Relaxed structures: amorphous Sc0.8In0.2O1.5 on 4H-SiC

The learned potential PET-MAD made the insulator by melting and quenching. DFT then relaxed each cell, the stacks only partly.

A cell of the glass alone (In9O66Sc35), relaxed in r2SCAN:
110
Lattice="11.3573 -0.068 -0.3409 -0.068 11.4452 -0.2099 -0.3409 -0.2099 11.3916" pbc="T T T"
O 8.643 1.896 -0.131
Sc 3.997 2.395 -0.033
Sc 9.838 3.669 0.139
O 3.155 4.162 0.246
Sc 10.938 9.63 0.279
O 6.416 8.282 0.452
O 9.103 10.456 0.589
O 5.779 2.11 0.722
Sc 7.754 6.64 0.722
O 3.644 7.363 0.659
O 2.519 1.625 0.967
O 0.127 4.945 0.972
Sc 1.443 3.356 1.265
Sc 7.394 9.805 1.367
O 8.882 5.008 1.531
O 0.078 8.003 1.496
O 0.172 11.402 1.603
O 10.413 2.717 1.765
Sc 9.229 1.085 1.85
Sc 5.063 7.518 2.053
O 6.614 6.323 2.343
O 8.574 8.194 2.256
O 7.335 0.084 2.55
Sc 6.035 1.895 2.695
Sc 10.808 4.501 2.716
O 7.971 2.524 2.998
In 10.604 7.952 3.011
Sc 7.612 4.594 3.082
O 1.217 3.592 3.286
O 5.941 8.92 3.301
O 5.692 3.754 3.388
In 0.502 0.081 3.838
O 10.012 0.876 3.814
O 4.191 6.792 3.822
O 4.909 0.752 3.874
O 0.314 6.273 3.972
Sc 7.524 7.722 4.066
In 6.537 10.961 4.236
O 9.435 4.433 4.251
O -0.098 9.656 4.504
Sc 4.916 5.029 4.648
Sc 8.944 2.262 4.733
O 7.074 5.811 4.711
O 2.553 8.731 4.742
Sc 2.234 6.639 4.82
O 9.476 7.553 4.815
O 1.763 1.112 5.049
O 2.97 4.754 5.128
Sc 4.498 8.426 5.108
Sc 1.693 3.275 5.316
O 7.823 9.572 5.267
Sc 10.627 5.953 5.493
In 3.829 0.557 5.638
O 7.672 0.955 5.561
Sc 9.764 9.462 5.699
O 5.146 10.263 5.667
O 0.182 4.204 6.327
O 6.041 7.745 6.37
Sc 1.552 9.309 6.366
Sc 7.512 5.135 6.491
O 0.898 7.109 6.47
O 8.292 3.276 6.572
O 5.484 4.7 6.594
O 3.5 7.101 6.571
O 5.161 1.692 6.765
O 2.66 10.954 6.883
O -0.001 10.517 7.03
O 2.426 2.453 7.129
Sc 6.548 9.514 7.076
O 9.475 5.778 7.229
Sc 7.059 1.765 7.282
O 9.614 8.725 7.512
Sc 1.116 0.914 7.562
In 10.187 3.761 7.556
O 10.675 1.752 7.69
Sc 5.033 6.434 7.727
In 4.256 3.109 7.979
Sc 2.115 6.768 8.116
O 7.039 5.983 8.298
O 5.143 10.085 8.337
O 1.744 8.769 8.431
O 3.649 4.992 8.685
Sc 8.761 7.264 8.671
O 7.808 0.508 8.757
Sc 3.429 11.015 8.837
O 7.277 8.675 8.949
O 6.352 2.92 9.009
Sc -0.118 9.603 8.966
O 1.546 0.308 9.412
O 9.174 3.513 9.419
O 4.078 7.402 9.375
Sc 9.718 1.453 9.464
O 4.274 1.4 9.627
Sc 7.273 4.577 9.667
O 10.211 10.982 9.739
In 8.225 10.291 9.87
O 1.271 6.571 9.989
O 10.086 8.228 9.97
Sc 5.36 9.015 10.061
Sc 6.417 1.243 10.447
O 8.758 5.999 10.472
O 3.634 9.914 10.525
Sc 2.405 8.364 10.622
In 3.841 5.569 10.745
In 10.939 6.404 10.9
O 0.914 9.678 10.926
O 6.402 10.683 10.875
O 5.999 5.294 11.005
O -0.19 2.162 11.138
Sc 0.841 0.366 11.34

A cell of the glass alone (In9O66Sc35), relaxed in r2SCAN:
110
Lattice="11.4864 0.0197 -0.0074 0.0197 11.1376 0.1828 -0.0074 0.1828 11.1537" pbc="T T T"
O 2.752 5.394 0.115
Sc 10.15 7.506 0.28
In 7.665 1.825 0.427
O 8.067 8.279 0.376
O 2.823 8.086 0.465
O 7.211 10.895 0.54
Sc 11.115 10.642 0.728
O 9.851 1.106 0.909
O 5.218 7.335 0.981
Sc 2.525 0.803 1.119
O 3.329 2.724 1.266
Sc 1.612 6.637 1.367
O 11.079 3.598 1.533
O 1.35 10.219 1.53
O 7.511 5.624 1.84
O 9.998 9.244 1.789
O 10.997 6.669 2.016
Sc 7.899 9.649 2
Sc 3.964 8.6 2.238
O 7.411 2.367 2.419
In 10.903 1.852 2.615
In 6.023 6.688 2.807
O 6.243 8.777 2.917
O 1.92 5.222 3.004
O 1.842 8.126 2.973
O 3.731 10.517 3.009
O 1.271 1.07 3.072
In 3.421 3.677 3.076
Sc 7.39 4.163 3.194
In 11.254 4.89 3.236
Sc 10.742 8.181 3.412
O 5.306 4.62 3.506
Sc 1.646 10.17 3.513
O 4.135 7.16 3.786
O 7.829 10.531 3.863
Sc 7.556 1.286 4.135
O 9.62 1.297 4.086
O 9.304 4.708 4.068
O 8.967 8.05 4.273
O 3.36 2.197 4.54
Sc 2.126 6.774 4.457
O 11.404 9.777 4.47
O 0.064 3.157 4.615
Sc 4.283 0.237 4.675
O 11.39 6.611 4.763
O 6.858 6.575 4.888
Sc 7.022 8.89 4.891
O 7.589 3.256 5.015
Sc 1.431 1.686 5.178
Sc 8.86 6.314 5.224
Sc 4.934 5.758 5.305
Sc 9.631 2.911 5.379
O 2.463 10.918 5.426
O 5.949 1.2 5.468
Sc 9.808 10.613 5.594
O 2.998 5.506 5.778
O 1.88 8.063 6.074
O 5.416 9.806 6.075
O 11.395 0.505 6.248
O 8.563 1.159 6.306
O 8.096 9.646 6.397
Sc 1.192 9.958 6.63
Sc 6.514 2.968 6.67
O 5.002 4.195 6.654
O 4.91 7.008 6.948
In 11.364 7.161 6.881
O 1.797 2.31 7.126
O 9.534 6.276 7.114
O 10.812 9.239 7.133
Sc 6.935 11.098 7.104
O 9.766 3.406 7.314
Sc 3.087 3.863 7.383
O 1.209 5.072 7.538
Sc 2.79 6.831 7.452
Sc 0.204 3.343 7.926
O 7.361 4.53 7.889
Sc 5.119 8.763 7.94
O 6.776 1.696 8.208
Sc 8.867 1.838 8.421
In 5.715 5.606 8.373
O 1.132 7.363 8.56
O 1.449 10.488 8.646
Sc 10.793 10.646 8.642
Sc 9.126 5.056 8.74
O 3.963 2.539 8.8
O 3.511 5.401 8.789
O 10.961 1.566 8.933
O 3.474 8.272 8.946
O 5.872 10.432 8.851
O 8.787 10.918 8.963
Sc 2.005 1.369 9.265
O 6.236 7.671 9.317
O 10.941 4.502 9.531
Sc 5.206 1.193 9.585
O 1.688 3.384 9.653
Sc 1.261 5.45 9.678
Sc 1.584 8.775 9.95
In 7.445 9.729 10.037
O 8.835 2.965 10.122
O 9.017 6.364 10.268
O 11.034 9.508 10.339
O 3.409 0.576 10.499
O 5.48 5.306 10.479
Sc 4.094 6.99 10.569
Sc 3.972 3.773 10.654
Sc 10.902 2.845 10.825
O 5.708 2.504 10.914
O 0.518 7.063 10.876
O 0.888 1.342 11.116
In 7.101 6.587 11.084

A cell of the glass alone (In9O66Sc35), relaxed in r2SCAN:
110
Lattice="11.1676 0.2279 0.329 0.2279 11.4252 0.0902 0.329 0.0902 11.2157" pbc="T T T"
Sc 4.758 5.384 0.293
Sc 1.386 9.852 0.335
O 6.572 2.153 0.438
O 10.037 6.311 0.383
Sc 7.779 9.676 0.385
Sc 3.281 2.555 0.516
O 10.53 3.624 0.453
Sc 11.128 1.658 0.551
In 7.895 6.386 0.787
O 3.172 6.551 1.04
Sc 5.543 0.283 1.387
O 8.125 4.339 1.383
In 4.317 8.387 1.377
O 4.639 3.854 1.624
O 0.907 11.319 1.606
O 5.925 6.534 1.661
O 8.692 8.228 1.701
Sc 10.813 7.572 1.885
Sc 6.599 3.187 2.154
O 1.391 8.354 2.219
O 4.482 10.311 2.258
O 2.568 2.311 2.412
In 10.088 4.295 2.368
O 7.332 10.631 2.388
O 0.328 5.704 2.645
O 10.734 2.263 2.749
O 5.421 1.613 2.948
Sc 1.328 0.956 3.044
Sc 2.35 6.505 3.048
O 3.98 7.833 3.411
Sc 3.979 3.258 3.466
Sc 8.337 9.141 3.454
O 7.923 2.261 3.576
Sc 5.54 6.482 3.66
O 10.188 8.331 3.812
O 6.078 4.372 3.973
O 3.603 5.235 3.982
Sc 0.766 8.958 4.03
O 9.125 4.986 4.143
O 7.178 7.674 4.104
Sc 6.711 0.625 4.206
O 2.114 10.653 4.246
In 4.06 9.802 4.265
In 9.688 1.403 4.39
O 8.9 10.995 4.821
O 0.491 1.418 4.921
Sc 10.499 6.345 4.905
O 1.189 7.203 4.945
Sc 7.748 3.747 5.04
O 5.331 11.188 5.244
O 3.912 2.891 5.444
Sc 4.872 4.666 5.822
O 5.409 6.651 5.789
O 6.523 1.741 5.895
Sc 7.332 7.369 6.104
Sc 1.405 11.29 6.148
O 9.19 2.578 6.166
O 4.132 8.975 6.217
O 11.398 9.865 6.208
O 9.463 7.445 6.4
O 10.664 5.062 6.475
O 7.424 9.286 6.489
Sc 4.486 1.407 6.606
O 6.736 4.341 6.664
Sc 9.384 9.833 6.79
O 2.85 0.231 7.029
Sc 5.661 10.078 6.972
In 11.059 3.091 7.074
Sc 0.689 7.774 7.099
In 7.822 1.615 7.457
Sc 4.22 7.398 7.472
O 4.3 5.141 7.673
O 11.357 1.118 7.911
Sc 9.433 5.865 7.882
O 7.355 6.474 8.011
O 9 11.338 8.02
O 1.31 3.403 8.182
O 2.365 7.625 8.155
O 4.01 2.254 8.399
O 5.775 11.597 8.356
O 5.43 8.826 8.54
O 10.662 9.318 8.484
Sc 6.231 4.732 8.619
In 2.02 1.297 8.737
O 10.947 6.715 8.833
Sc 3.106 4.081 8.901
O 7.174 2.857 8.977
O 9.614 4.318 9.155
Sc 10.503 11.356 9.481
Sc 6.586 7.509 9.639
O 4.669 6.655 9.739
Sc 5.702 1.704 9.809
O 2.075 5.345 10.104
Sc 5.203 10.259 10.064
O 1.258 11.289 10.093
Sc 11.326 5.019 10.214
Sc 10.388 8.242 10.186
O 4.705 3.785 10.251
Sc 2.722 7.219 10.263
O 8.406 7.987 10.326
O 6.93 5.527 10.461
O 9.835 1.511 10.564
O 2.021 2.373 10.614
In 8.635 3.208 10.705
O 6.864 11.222 10.794
O 3.499 9.304 10.893
O 0.95 8.141 10.968
O 9.946 10.118 10.974
O 4.387 0.899 11.157
O 6.166 8.843 11.199

A cell of the glass alone (In9O66Sc35), relaxed in r2SCAN:
110
Lattice="11.2892 0.0526 -0.3248 0.0526 11.567 -0.159 -0.3248 -0.159 11.2385" pbc="T T T"
O 4.934 9.681 -0.001
O 1.778 0.622 0.169
Sc 10.961 3.794 0.186
Sc 6.361 8.081 0.216
O 1.174 9.359 0.15
O 4.02 3.55 0.287
Sc 0.107 7.537 0.344
O 6.987 2.883 0.446
O 4.602 6.975 0.359
Sc 3.127 8.489 0.447
Sc 2.326 5.168 0.682
O 7.144 6.188 0.84
Sc 0.029 11.457 0.763
O 10.495 1.807 0.894
O 9.171 4.319 1.024
O 4.515 0.887 1.088
Sc 5.274 5.07 1.236
Sc 2.735 2.037 1.256
O 1.886 7.085 1.343
O 9.861 10.499 1.372
Sc 8.828 8.915 1.458
O 10.174 7.425 1.613
Sc 5.004 10.684 1.713
In 8.615 2.361 1.759
O 1.309 3.792 1.87
O 6.823 9.433 1.88
O 3.492 9.413 2.242
O 3.669 5.446 2.309
Sc 8.243 5.434 2.479
O 6.394 4.673 2.785
O 0.791 11.33 2.805
O 8.175 0.731 2.927
O 2.845 1.742 3.299
Sc 2.883 6.921 3.42
Sc 1.973 9.857 3.414
In 10.02 11.107 3.382
O 10.439 5.422 3.544
Sc 10.645 7.447 3.617
O 9.072 8.932 3.66
Sc 7.21 10.222 3.746
O 5.436 11.217 3.733
O 8.516 3.452 3.826
In 0.864 4.171 3.782
O 1.156 8.134 3.874
O 7.954 6.188 4.42
Sc 1.359 0.987 4.579
Sc 4.275 1.341 4.736
Sc 6.533 4.452 4.737
O 2.134 5.513 4.662
O 2.876 10.915 4.821
In 7.807 1.698 4.854
O 5.868 2.516 4.908
O 3.893 7.955 4.87
O 0.241 2.67 4.995
O 8.465 11.197 4.968
O 6.463 8.959 5.11
Sc 9.498 5.068 5.364
Sc 4.628 10.046 5.353
O -0.086 11.392 5.373
Sc 8.276 8.044 5.578
O 10.108 7.1 5.657
O 2.56 1.762 6.048
O 5.297 5.333 6.09
Sc 5.335 7.429 6.278
O 7.921 4.174 6.356
Sc 2.732 5.618 6.544
O 4.935 0.39 6.57
In 9.784 11.352 6.681
O 8.047 1.33 6.985
Sc 0.795 2.716 6.975
O 9.204 9.329 7.013
O 10.628 4.381 7.091
O 7.242 7.09 7.101
O 4.581 9.245 7.195
Sc 10.899 8.203 7.255
O 1.301 6.894 7.39
O 10.55 1.639 7.491
O 3.887 6.836 7.59
Sc 3.24 0.789 7.739
O 2.071 4.163 7.655
Sc 2.65 8.562 7.694
Sc 6.584 4.947 7.804
Sc 6.258 1.304 7.943
Sc 9.008 3.058 7.877
O 0.903 9.596 7.87
O 1.708 1.754 8.597
O 7.054 3.053 8.675
O 4.37 2.102 8.848
O 3.143 10.79 8.802
In 0.422 5.504 8.907
O 8.194 5.44 9.023
O 10.421 7.394 9.033
In 8.154 7.537 8.973
Sc 4.919 9.868 9.239
O 5.987 0.027 9.485
Sc 2.812 3.372 9.489
O 5.422 4.996 9.54
O 5.825 7.956 9.452
O 10.813 11.282 9.547
Sc 4.16 6.522 9.559
O 2.856 8.336 9.629
O 9.856 3.005 9.689
Sc 0.081 1.56 9.796
Sc 1.355 10.337 9.76
O 2.429 5.399 9.912
In 7.399 4.36 10.576
O 1.221 3.075 10.746
In 5.199 1.613 10.777
O 8.073 8.352 10.835
O -0.01 5.435 11.044

A cell of the glass alone (In9O66Sc35), relaxed in r2SCAN:
110
Lattice="11.1959 0.1213 -0.0939 0.1213 11.3348 -0.1024 -0.0939 -0.1024 11.4092" pbc="T T T"
O 8.966 1.889 -0.046
Sc 6.935 2.452 0.045
O 7.576 7.579 0.037
O 4.81 2.383 0.08
O 6.467 4.687 0.164
O 9.867 4.762 0.199
O 5.074 9.676 0.177
Sc 0.559 7.862 0.265
O 2.628 0.806 0.384
O 2.141 9.046 0.505
O 0.948 5.959 0.772
Sc 1.448 10.842 0.984
Sc 10.446 2.928 1.066
O 8.474 10.626 1.094
Sc 3.865 8.212 1.332
O 3.064 4.009 1.431
Sc 6.394 10.774 1.394
Sc 8.755 8.633 1.494
O 10.846 0.785 1.628
In 6.835 6.245 1.581
O 6.836 1.568 1.842
Sc 10.411 5.721 1.813
Sc 3.637 2.105 1.873
O 10.703 7.977 1.914
O 4.605 0.33 2.408
Sc 8.69 0.895 2.429
O 0.349 3.965 2.391
O 5.019 6.614 2.399
O 6.936 8.888 2.397
O 9.065 2.917 2.537
Sc 1.939 5.228 2.491
O 2.447 7.286 2.572
O 8.617 6.467 2.666
O 1.484 10.293 3.143
O 4.273 9.109 3.306
O 4.625 2.927 3.501
O 7.381 11.168 3.511
Sc 0.785 8.241 3.614
O 2.412 1.513 3.694
Sc 5.959 1.509 3.726
In 0.423 0.794 3.898
O 0.329 6.115 3.944
Sc 3.479 10.891 3.873
Sc 3.928 7.119 4.029
O 9.592 0.745 4.228
Sc 6.224 9.518 4.207
O 2.949 5.19 4.429
In 9.316 2.948 4.568
Sc 9.59 6.575 4.571
O 10.278 8.518 4.662
O 5.156 0.026 4.974
In 3.201 3.126 5.007
O 7.334 2.242 5.11
O 0.153 2.415 5.214
O 2.135 7.815 5.179
O 9.293 4.787 5.324
Sc 8.047 0.243 5.598
O 5.067 7.856 5.604
Sc 1.501 5.875 5.745
O 7.45 9.678 5.786
O 3.081 10.682 5.929
O 8.345 7.071 6.211
Sc 9.227 8.954 6.286
O 9.787 10.896 6.492
O 10.944 6.334 6.627
O 4.463 2.522 6.698
Sc 2.892 8.884 6.672
O 1.986 3.867 6.754
In 6.404 6.9 6.836
In 4.592 0.4 6.978
Sc 7.036 2.824 7.075
Sc 0.101 2.883 7.116
O 9.075 2.806 7.185
O 6.778 0.801 7.314
O 6.904 4.848 7.257
Sc 9.166 5.244 7.311
O 2.507 6.884 7.572
O 1.349 9.435 7.813
In 0.512 7.547 8.135
Sc 10.866 10.82 8.105
O 9.941 8.844 8.197
Sc 3.338 3.318 8.289
O 0.239 1.342 8.35
O 10.558 4.234 8.564
O 5.524 7.054 8.711
O 4.987 10.724 8.693
Sc 7.128 11.032 8.895
O 8.374 6.134 8.99
O 3.156 1.563 9.17
O 4.801 4.421 9.169
In 3.589 6.262 9.172
O 9.047 0.273 9.256
Sc 9.444 2.44 9.327
O 7.388 9.114 9.309
O 7.445 3.055 9.361
Sc 6.808 4.974 9.434
Sc 8.968 7.886 9.729
O 2.331 4.593 9.788
O 11.128 6.919 9.845
Sc 1.357 1.297 10.09
Sc 5.905 8.272 10.339
Sc 0.277 4.764 10.432
Sc 4.328 0.415 10.531
O 0.436 10.958 10.485
O 6.367 0.405 10.782
O 0.171 2.67 10.753
O 4.242 6.803 11.099
Sc 9.691 11.129 11.05
O 9.9 8.99 11.161
In 4.203 4.4 11.316

A cell of the glass alone (In9O66Sc35), relaxed in r2SCAN:
110
Lattice="11.2101 -0.2304 -0.0121 -0.2304 10.9547 -0.1286 -0.0121 -0.1286 11.3428" pbc="T T T"
O 1.319 1.96 0.054
O 6.372 8.129 0.143
O 4.001 3.142 0.186
Sc 9.923 5.389 0.239
O 8.798 7.102 0.598
O 2.554 8.626 1.053
O 5.557 10.816 1.128
Sc 7.03 6.371 1.181
Sc 2.87 1.602 1.284
In 4.834 8.755 1.417
Sc 7.953 0.385 1.518
O -0.041 6.548 1.638
O 9.794 1.27 1.655
O 6.76 2.056 1.725
Sc 10.244 8.24 1.673
O 2.112 4.291 1.757
Sc 4.295 4.317 1.797
O 8.778 4.819 1.839
Sc 2.142 6.533 1.759
O 4.24 6.523 1.792
O 8.501 9.472 1.777
O 6.13 4.877 2.459
O 0.103 9.745 2.763
O 2.116 0.715 2.906
O 4.125 2.511 2.858
In 7.619 3.486 2.94
O 6.485 7.726 2.892
Sc 2.105 9.511 2.914
Sc 5.546 0.882 3.233
O 4.291 9.854 3.175
In 10.717 0.384 3.302
In 10.008 5.624 3.419
O 1.869 7.568 3.417
O 7.418 0.12 3.596
Sc 7.808 9.057 3.647
Sc 1.754 3.68 3.658
O 9.484 7.614 3.709
In 5.235 6.339 3.82
O 3.452 4.956 3.938
O 0.313 2.286 4.238
O 0.551 5.087 4.416
O 6.515 2.506 4.508
O 8.866 4.229 4.608
O 9.39 10.226 4.775
Sc 4.576 3.338 4.931
Sc 2.318 0.961 4.992
Sc 2.2 6.533 5.025
O 2.276 9.834 4.954
O 4.464 0.979 5.281
O 4.122 7.354 5.345
In 4.458 9.469 5.279
O 2.572 2.947 5.397
O 5.855 5.022 5.407
Sc 10.279 8.436 5.529
O 6.582 9.536 5.508
Sc 10.591 3.355 5.634
Sc 7.892 0.5 5.682
O 9.182 2.007 6.054
Sc 7.394 3.517 6.108
O 0.889 7.644 6.187
O 8.733 7.577 6.436
O 1.288 0.534 6.642
O 2.634 5.512 6.833
Sc 1.672 9.644 6.881
O 4.631 3.349 7.006
Sc 4.767 5.935 6.954
O 6.823 1.705 7.102
O 10.431 4.98 7.117
O 3.761 10.101 7.205
O 0.308 2.8 7.286
Sc 7.364 8.784 7.272
O 10.764 9.422 7.276
Sc 4.856 1.288 7.352
Sc 2.478 3.408 7.432
O 8.295 10.64 7.438
Sc 10.568 0.675 7.455
O 5.786 7.587 7.653
O 7.399 4.655 7.793
Sc 0.921 6.172 7.756
In 8.789 6.198 8.012
O 3.165 1.797 8.501
Sc 10.539 3.652 8.849
O 4.738 5.504 8.891
Sc 7.704 0.971 8.989
O 1.393 4.374 8.957
O 5.774 0.178 9.137
O 9.465 1.975 9.077
O 0.742 7.554 9.098
O 7.97 7.952 9.143
O 1.892 9.8 9.152
Sc 3.999 9.965 9.209
Sc 6.157 4.17 9.322
Sc -0.204 9.343 9.266
O 0.019 0.47 9.467
O 9.747 5.394 9.612
Sc 5.799 7.089 9.655
Sc 1.993 0.853 9.751
O 4.118 8.19 9.997
O 6.716 2.45 10.051
Sc 2.229 7.857 10.482
O 6.643 5.455 10.724
O 8.395 -0.004 10.83
O 3.553 0.317 11.032
Sc 10.304 1.362 10.981
O 10.757 3.431 10.979
In 1.75 3.982 10.993
Sc 8.256 8.767 10.991
O 2.105 6.038 11.108
O 10.355 8.897 11.1
In 5.484 1.349 11.22
